Relaxed structures from a DFT study of the step N-H* + SiMe3(NMe2) → N-SiMe2(NMe2)* + CH4 on β-Si3N4(0001) with 6.0 NH2 and 6.0 NH per nm²

They can include metastable forms, forms that only their symmetry keeps from distorting, and reference structures, such as a clean host or a free molecule. Many lattices were held, and may come from another functional. Learned potentials proposed many of the starting structures, and made any amorphous part.

A slab (4 C, 56 H, 70 N and 46 Si atoms), relaxed in r2SCAN+rVV10 with the first 60 atoms held:
176
Lattice="13.1581 0 0 -6.5791 11.3953 0 0 0 23" pbc="T T F"
H 10.907 0.976 4.75
H 6.859 1.361 4.75
H 1.971 1.461 4.75
H 4.328 4.775 4.75
H 0.28 5.159 4.75
H 8.55 5.26 4.75
H -2.251 8.573 4.75
H 6.859 8.958 4.75
H 1.971 9.058 4.75
H 4.546 1.866 5.11
H -0.657 2.727 5.11
H 9.269 3.005 5.109
H -2.033 5.664 5.11
H 5.922 6.525 5.11
H 2.689 6.803 5.109
H 4.546 9.463 5.11
H -0.657 10.323 5.11
H -3.89 10.602 5.109
N 8.772 0 5.947
Si 10.487 0.212 5.947
Si 7.731 1.379 5.947
Si 1.52 2.207 5.947
N -0.203 2.392 5.947
N 4.609 2.426 5.947
N 8.752 2.779 5.947
N 2.193 3.798 5.947
Si 3.908 4.011 5.947
Si 1.152 5.177 5.947
Si 8.099 6.006 5.947
N -1.97 6.225 5.947
N 6.376 6.191 5.947
N 2.173 6.577 5.947
N -4.386 7.597 5.947
Si -2.672 7.809 5.947
Si 7.731 8.975 5.947
Si 1.52 9.804 5.947
N -0.203 9.989 5.947
N 4.609 10.023 5.947
N -4.406 10.375 5.947
N 4.386 0 7.399
N 10.985 1.02 7.399
N 1.97 1.372 7.399
N 6.783 1.406 7.399
Si 5.059 1.591 7.399
Si -1.152 2.42 7.399
Si 9.251 3.586 7.399
N -2.193 3.799 7.399
N 4.406 4.818 7.399
N 0.203 5.205 7.399
N 8.549 5.171 7.399
Si -1.52 5.389 7.399
Si 5.427 6.218 7.399
Si 2.672 7.384 7.399
N 4.386 7.597 7.399
N -2.173 8.617 7.399
N 1.97 8.969 7.399
N 6.782 9.003 7.399
Si 5.059 9.188 7.399
Si -1.152 10.017 7.399
Si -3.908 11.183 7.399
N -0.219 2.391 8.845
N 4.618 2.414 8.845
N 8.76 2.791 8.842
N -1.962 6.211 8.844
N 6.359 6.191 8.844
N 2.181 6.592 8.846
Si -2.664 7.796 8.85
N -0.219 9.987 8.843
N 4.617 10.009 8.846
N -4.399 10.389 8.844
Si 10.492 0.2 8.85
Si 7.739 1.388 8.851
Si 1.506 2.208 8.852
N 2.193 3.799 8.88
Si 3.914 3.998 8.851
Si 1.16 5.189 8.851
Si 8.085 6.007 8.85
N -4.386 7.597 8.879
Si 7.739 8.988 8.85
Si 1.505 9.802 8.857
N 2.193 11.392 8.878
N 10.991 1 10.303
N 1.952 1.376 10.305
N 6.797 1.419 10.301
Si 5.08 1.588 10.306
Si -1.163 2.405 10.307
Si 9.244 3.6 10.303
N 4.41 4.802 10.305
N 0.216 5.218 10.306
N 8.531 5.174 10.302
Si -1.505 5.381 10.304
Si 5.416 6.207 10.305
Si 2.667 7.402 10.307
N -2.166 8.599 10.302
N 1.943 8.971 10.32
N 6.796 9.017 10.305
Si 5.076 9.187 10.307
Si -1.166 10.009 10.301
Si -3.911 11.2 10.304
N 4.384 0.003 10.39
N 10.964 3.795 10.396
N 4.386 7.6 10.403
N -0.156 2.417 11.688
N 4.578 2.454 11.69
N 8.742 2.732 11.684
N -2.021 6.244 11.684
N 6.421 6.218 11.688
N 2.191 6.507 11.689
N -0.167 10.037 11.681
N 4.567 10.057 11.692
N -4.399 10.319 11.685
Si 10.47 0.235 11.768
Si 7.719 1.366 11.77
Si 1.539 2.204 11.77
Si 3.902 4.019 11.766
Si 1.145 5.151 11.766
Si 8.116 6.003 11.766
Si -2.683 7.818 11.759
Si 7.731 8.958 11.763
Si 1.524 9.818 11.786
N 8.772 0.002 11.92
N 2.197 3.793 11.931
N 8.773 7.592 11.926
H 2.976 6.407 12.338
H 4.182 1.821 12.385
H 9.5 2.688 12.367
H -0.497 3.092 12.373
H -2.447 5.612 12.363
H 6.088 6.904 12.366
H 4.185 9.419 12.388
H -3.64 10.273 12.367
H -0.509 10.722 12.357
H 1.787 7.928 12.996
N 10.888 1.154 13.165
N 6.755 1.266 13.188
N 2.1 1.372 13.177
N 4.334 4.934 13.173
N 0.141 5.092 13.171
N 8.677 5.174 13.174
N -2.224 8.721 13.16
H -1.235 8.926 13.227
N 1.945 8.921 13.193
N 6.732 8.89 13.172
H 1.788 0.419 13.307
H 8.364 4.222 13.309
H 5.317 5.137 13.297
H -0.532 5.839 13.278
H 6.085 9.654 13.31
H 11.854 1.367 13.36
H 6.119 2.005 13.441
H 7.214 0.819 13.975
H 10.351 0.955 13.997
H 2.025 1.906 14.033
H 3.918 4.589 14.028
H 0.647 4.931 14.033
H 8.613 5.711 14.029
H -2.59 8.359 14.031
H 7.235 8.684 14.025
H 4.465 10.378 14.795
H 4.602 8.624 14.892
Si 2.235 9.216 14.858
H -0.502 9.727 14.952
H 2.281 6.793 15.344
C 4.037 9.486 15.263
N 1.345 10.598 15.445
H 0.644 7.42 15.553
H -0.621 11.361 15.595
C 1.702 7.642 15.727
C -0.077 10.412 15.687
H 9.562 0.295 16.191
H 8.001 1.119 16.304
H 4.203 9.555 16.342
C 8.5 0.143 16.388
H -0.281 10.007 16.693
H 1.864 7.695 16.808
H 1.816 11.213 17.438

A slab (4 C, 56 H, 70 N and 46 Si atoms), relaxed in rev-vdW-DF2 with the first 60 atoms held:
176
Lattice="13.1581 0 0 -6.5791 11.3953 0 0 0 23" pbc="T T F"
H 10.907 0.976 4.75
H 6.859 1.361 4.75
H 1.971 1.461 4.75
H 4.328 4.775 4.75
H 0.28 5.159 4.75
H 8.55 5.26 4.75
H -2.251 8.573 4.75
H 6.859 8.958 4.75
H 1.971 9.058 4.75
H 4.546 1.866 5.11
H -0.657 2.727 5.11
H 9.269 3.005 5.109
H -2.033 5.664 5.11
H 5.922 6.525 5.11
H 2.689 6.803 5.109
H 4.546 9.463 5.11
H -0.657 10.323 5.11
H -3.89 10.602 5.109
N 8.772 0 5.947
Si 10.487 0.212 5.947
Si 7.731 1.379 5.947
Si 1.52 2.207 5.947
N -0.203 2.392 5.947
N 4.609 2.426 5.947
N 8.752 2.779 5.947
N 2.193 3.798 5.947
Si 3.908 4.011 5.947
Si 1.152 5.177 5.947
Si 8.099 6.006 5.947
N -1.97 6.225 5.947
N 6.376 6.191 5.947
N 2.173 6.577 5.947
N -4.386 7.597 5.947
Si -2.672 7.809 5.947
Si 7.731 8.975 5.947
Si 1.52 9.804 5.947
N -0.203 9.989 5.947
N 4.609 10.023 5.947
N -4.406 10.375 5.947
N 4.386 0 7.399
N 10.985 1.02 7.399
N 1.97 1.372 7.399
N 6.783 1.406 7.399
Si 5.059 1.591 7.399
Si -1.152 2.42 7.399
Si 9.251 3.586 7.399
N -2.193 3.799 7.399
N 4.406 4.818 7.399
N 0.203 5.205 7.399
N 8.549 5.171 7.399
Si -1.52 5.389 7.399
Si 5.427 6.218 7.399
Si 2.672 7.384 7.399
N 4.386 7.597 7.399
N -2.173 8.617 7.399
N 1.97 8.969 7.399
N 6.782 9.003 7.399
Si 5.059 9.188 7.399
Si -1.152 10.017 7.399
Si -3.908 11.183 7.399
Si 10.494 0.206 8.866
Si 7.732 1.386 8.867
Si 1.51 2.203 8.868
N -0.218 2.393 8.857
N 4.616 2.414 8.857
N 8.763 2.788 8.854
N 2.193 3.799 8.899
Si 3.917 4.005 8.867
Si 1.152 5.189 8.867
Si 8.089 6.002 8.867
N -1.964 6.21 8.856
N 6.36 6.194 8.857
N 2.182 6.591 8.859
N -4.386 7.597 8.898
Si -2.662 7.803 8.866
Si 7.732 8.986 8.866
Si 1.51 9.795 8.874
N -0.218 9.989 8.855
N 4.615 10.008 8.858
N -4.398 10.388 8.856
N 2.193 11.392 8.898
N 10.997 0.998 10.332
N 1.949 1.372 10.334
N 6.796 1.425 10.331
Si 5.073 1.595 10.332
Si -1.153 2.408 10.333
Si 9.242 3.591 10.329
N 4.415 4.801 10.335
N 0.214 5.223 10.335
N 8.527 5.17 10.332
Si -1.512 5.387 10.33
Si 5.424 6.21 10.332
Si 2.663 7.393 10.334
N -2.161 8.598 10.331
N 6.794 9.022 10.334
Si 5.069 9.193 10.333
Si -1.156 10.012 10.327
Si -3.913 11.191 10.329
N 4.385 0.004 10.414
N 10.964 3.794 10.42
N 4.385 7.6 10.428
N 1.937 8.967 10.352
N -0.159 2.42 11.735
N 4.578 2.449 11.738
N 8.747 2.735 11.733
N -2.021 6.239 11.733
N 6.415 6.22 11.736
N 2.196 6.509 11.738
N -0.173 10.042 11.731
N 4.563 10.05 11.74
N -4.394 10.322 11.732
Si 10.475 0.241 11.812
Si 7.71 1.369 11.816
Si 1.542 2.196 11.814
Si 3.908 4.025 11.811
Si 1.136 5.151 11.81
Si 8.118 5.995 11.81
Si -2.678 7.824 11.803
Si 7.723 8.959 11.806
Si 1.526 9.811 11.835
N 8.772 0.004 11.973
N 2.198 3.792 11.981
N 8.772 7.591 11.974
H 4.158 1.806 12.426
H 9.527 2.67 12.406
H -0.494 3.123 12.412
H -2.475 5.598 12.403
H 3.001 6.39 12.378
H 6.09 6.934 12.406
H 4.145 9.4 12.418
H -3.615 10.255 12.406
H -0.507 10.762 12.391
H 1.815 7.904 13.041
N 10.891 1.178 13.214
N 6.735 1.251 13.24
N 2.121 1.362 13.229
N 4.333 4.956 13.225
N 0.121 5.076 13.222
N 8.697 5.165 13.227
N -2.23 8.746 13.209
N 1.96 8.908 13.248
N 6.712 8.878 13.221
H 5.323 5.171 13.349
H -0.569 5.822 13.326
H -1.236 8.975 13.277
H 1.818 0.396 13.357
H 11.868 1.405 13.397
H 8.392 4.2 13.361
H 6.051 9.644 13.353
H 6.088 1.992 13.497
H 7.202 0.797 14.031
H 10.366 0.958 14.06
H 2.034 1.902 14.092
H 3.915 4.603 14.088
H 0.635 4.921 14.091
H 8.622 5.709 14.088
H -2.601 8.379 14.087
H 7.227 8.684 14.082
Si 2.229 9.208 14.93
H 4.47 10.39 14.885
H 4.611 8.622 14.996
H -0.527 9.653 15.091
H 2.31 6.774 15.44
C 4.036 9.493 15.355
N 1.315 10.591 15.521
H 0.644 7.378 15.619
H -0.675 11.325 15.67
C 1.703 7.622 15.806
C -0.103 10.385 15.793
H 9.539 0.336 16.214
C 8.477 0.161 16.442
H 7.952 1.133 16.364
H 4.186 9.57 16.446
H -0.283 10.016 16.827
H 1.851 7.693 16.897
H 1.829 11.234 17.506

A slab (4 C, 56 H, 70 N and 46 Si atoms), relaxed in PBEsol with the first 60 atoms held:
176
Lattice="13.1581 0 0 -6.5791 11.3953 0 0 0 23" pbc="T T F"
H 10.907 0.976 4.75
H 6.859 1.361 4.75
H 1.971 1.461 4.75
H 4.328 4.775 4.75
H 0.28 5.159 4.75
H 8.55 5.26 4.75
H -2.251 8.573 4.75
H 6.859 8.958 4.75
H 1.971 9.058 4.75
H 4.546 1.866 5.11
H -0.657 2.727 5.11
H 9.269 3.005 5.109
H -2.033 5.664 5.11
H 5.922 6.525 5.11
H 2.689 6.803 5.109
H 4.546 9.463 5.11
H -0.657 10.323 5.11
H -3.89 10.602 5.109
N 8.772 0 5.947
Si 10.487 0.212 5.947
Si 7.731 1.379 5.947
Si 1.52 2.207 5.947
N -0.203 2.392 5.947
N 4.609 2.426 5.947
N 8.752 2.779 5.947
N 2.193 3.798 5.947
Si 3.908 4.011 5.947
Si 1.152 5.177 5.947
Si 8.099 6.006 5.947
N -1.97 6.225 5.947
N 6.376 6.191 5.947
N 2.173 6.577 5.947
N -4.386 7.597 5.947
Si -2.672 7.809 5.947
Si 7.731 8.975 5.947
Si 1.52 9.804 5.947
N -0.203 9.989 5.947
N 4.609 10.023 5.947
N -4.406 10.375 5.947
N 4.386 0 7.399
N 10.985 1.02 7.399
N 1.97 1.372 7.399
N 6.783 1.406 7.399
Si 5.059 1.591 7.399
Si -1.152 2.42 7.399
Si 9.251 3.586 7.399
N -2.193 3.799 7.399
N 4.406 4.818 7.399
N 0.203 5.205 7.399
N 8.549 5.171 7.399
Si -1.52 5.389 7.399
Si 5.427 6.218 7.399
Si 2.672 7.384 7.399
N 4.386 7.597 7.399
N -2.173 8.617 7.399
N 1.97 8.969 7.399
N 6.782 9.003 7.399
Si 5.059 9.188 7.399
Si -1.152 10.017 7.399
Si -3.908 11.183 7.399
N 8.763 2.785 8.848
N -0.215 9.991 8.849
N -4.397 10.384 8.85
Si 10.494 0.207 8.859
Si 7.732 1.385 8.861
Si 1.511 2.204 8.861
N -0.216 2.397 8.851
N 4.613 2.414 8.851
N 2.193 3.799 8.899
Si 3.915 4.005 8.861
Si 1.152 5.187 8.861
Si 8.09 6.002 8.86
N -1.968 6.21 8.851
N 6.363 6.197 8.851
N 2.183 6.587 8.853
N -4.386 7.597 8.898
Si -2.663 7.803 8.859
Si 7.732 8.985 8.859
Si 1.512 9.796 8.869
N 4.61 10.009 8.851
N 2.194 11.392 8.898
N 11.007 1 10.318
N 1.947 1.364 10.32
N 6.789 1.43 10.317
Si 5.066 1.595 10.324
Si -1.15 2.415 10.325
Si 9.243 3.584 10.321
N 4.424 4.803 10.32
N 0.207 5.231 10.322
N 8.523 5.161 10.318
Si -1.52 5.389 10.323
Si 5.428 6.216 10.323
Si 2.667 7.388 10.325
N -2.153 8.6 10.317
N 1.937 8.959 10.339
N 6.786 9.029 10.319
Si 5.062 9.193 10.321
Si -1.152 10.016 10.318
Si -3.91 11.185 10.321
N 4.385 0.003 10.407
N 10.963 3.795 10.414
N 4.385 7.599 10.417
N -0.154 2.442 11.725
N 4.561 2.444 11.729
N 8.757 2.719 11.723
N -2.041 6.236 11.724
N 6.42 6.24 11.726
N 2.203 6.506 11.732
N 4.544 10.045 11.726
N -0.167 10.052 11.722
N -4.383 10.31 11.722
Si 10.47 0.242 11.786
Si 7.71 1.359 11.792
Si 1.547 2.203 11.789
Si 3.905 4.027 11.787
Si 1.138 5.151 11.788
Si 8.12 6 11.786
Si -2.685 7.828 11.78
Si 7.72 8.956 11.782
Si 1.531 9.807 11.815
N 8.771 0 11.956
N 2.198 3.796 11.962
N 8.77 7.593 11.958
H 3.03 6.33 12.342
H -0.454 10.837 12.34
H 4.057 1.809 12.376
H 9.572 2.581 12.354
H -0.439 3.213 12.361
H -2.575 5.603 12.354
H 6.138 7.016 12.357
H 4.047 9.401 12.363
H -3.57 10.166 12.355
H 1.895 7.889 12.975
N 10.898 1.213 13.149
N -2.238 8.79 13.147
H -1.259 9.102 13.139
H 1.915 0.347 13.197
N 6.709 1.221 13.187
N 2.152 1.344 13.167
H 11.873 1.511 13.236
H 8.482 4.147 13.205
N 4.339 4.991 13.164
N 0.088 5.065 13.162
N 8.725 5.142 13.164
H 5.324 5.275 13.197
H -0.662 5.765 13.17
N 1.999 8.9 13.208
N 6.677 8.868 13.164
H 5.957 9.596 13.205
H 5.998 1.921 13.389
H 7.153 0.781 14.001
H 10.446 0.993 14.036
H 2.005 1.809 14.064
H 4.006 4.629 14.059
H 0.562 4.992 14.063
H 8.601 5.616 14.06
H -2.541 8.437 14.055
H 7.162 8.759 14.055
H 4.42 10.5 14.807
Si 2.246 9.207 14.889
H 4.647 8.748 14.981
H -0.498 9.462 15.05
C 4.028 9.6 15.313
H 2.431 6.777 15.355
N 1.262 10.533 15.479
H -0.766 11.165 15.488
H 0.752 7.323 15.601
C -0.145 10.273 15.708
C 1.809 7.598 15.757
H 9.427 0.324 16.205
H 7.825 1.111 16.236
C 8.354 0.145 16.38
H 4.173 9.72 16.401
H 1.991 7.659 16.844
H -0.351 9.973 16.761
H 1.649 11.263 17.453
